Relaxed point defects in Zr5N6 (C2/m)

Each is one defect in a periodic cell, named by the atoms that it adds and removes. Nearby atoms may have rearranged, and its site needn't be the most stable one. Unless it was free, the lattice is the bulk crystal's, which may come from another functional.

One interstitial F atom (FN36Zr30), relaxed in r2SCAN with the lattice free:
67
Lattice="0 9.6984 0 6.5829 -4.8492 5.2543 3.7124 0 -10.5199" pbc="T T T"
N 4.574 1.688 -9.309
N 4.779 4.848 -9.303
N 4.574 8.008 -9.309
Zr 5.575 3.214 -7.902
Zr 5.575 6.482 -7.902
N 6.159 4.848 -6.665
N 6.602 -1.718 -6.537
N 3.649 -0.001 -6.55
N 6.602 1.716 -6.537
N 3.758 3.112 -6.548
N 3.758 6.584 -6.548
F 8.402 4.848 -6.404
Zr 4.649 -1.549 -5.27
Zr 7.471 -0.001 -5.288
Zr 4.649 1.547 -5.27
Zr 7.436 3.297 -5.277
Zr 7.436 6.399 -5.277
Zr 4.66 4.848 -5.249
N 8.352 -1.718 -4.058
N 8.352 1.715 -4.058
N 5.693 -0.001 -4.016
N 2.764 1.702 -4.021
N 5.576 3.154 -4.04
N 2.865 4.848 -4.008
N 5.576 6.542 -4.04
N 2.764 7.994 -4.021
N 8.549 4.848 -3.911
Zr 0.95 1.643 -2.674
Zr 0.95 8.053 -2.674
Zr 9.338 -3.236 -2.646
Zr 6.558 -1.621 -2.645
Zr 6.558 1.618 -2.645
Zr 3.754 3.228 -2.65
Zr 9.338 3.234 -2.647
Zr 3.754 6.469 -2.65
N 7.55 -3.157 -1.28
N 4.733 -1.694 -1.284
N 1.762 -0.001 -1.256
N 7.419 -0.001 -1.327
N 4.733 1.691 -1.284
N 1.978 3.168 -1.277
N 7.55 3.155 -1.28
N 4.605 4.848 -1.288
N 1.978 6.528 -1.277
Zr 5.665 3.299 -0.053
Zr 5.665 6.397 -0.053
Zr 2.842 -1.559 -0.049
Zr 8.441 -1.544 -0.024
Zr 5.63 -0.001 -0.05
Zr 8.441 1.542 -0.024
Zr 2.842 1.556 -0.049
Zr 0.002 3.298 -0.008
Zr 2.834 4.848 -0.026
Zr 8.435 4.848 -0.036
Zr 0.002 6.398 -0.008
N 6.519 -1.699 1.215
N 3.864 -0.001 1.244
N 6.519 1.697 1.215
N 3.688 3.119 1.256
N 6.688 4.848 1.284
N 3.688 6.577 1.256
Zr 4.73 -1.617 2.582
Zr 4.73 1.615 2.582
N 5.855 -2.924 3.897
N 5.855 2.922 3.897
N 5.514 -0.001 3.967
Zr 6.566 4.848 5.221
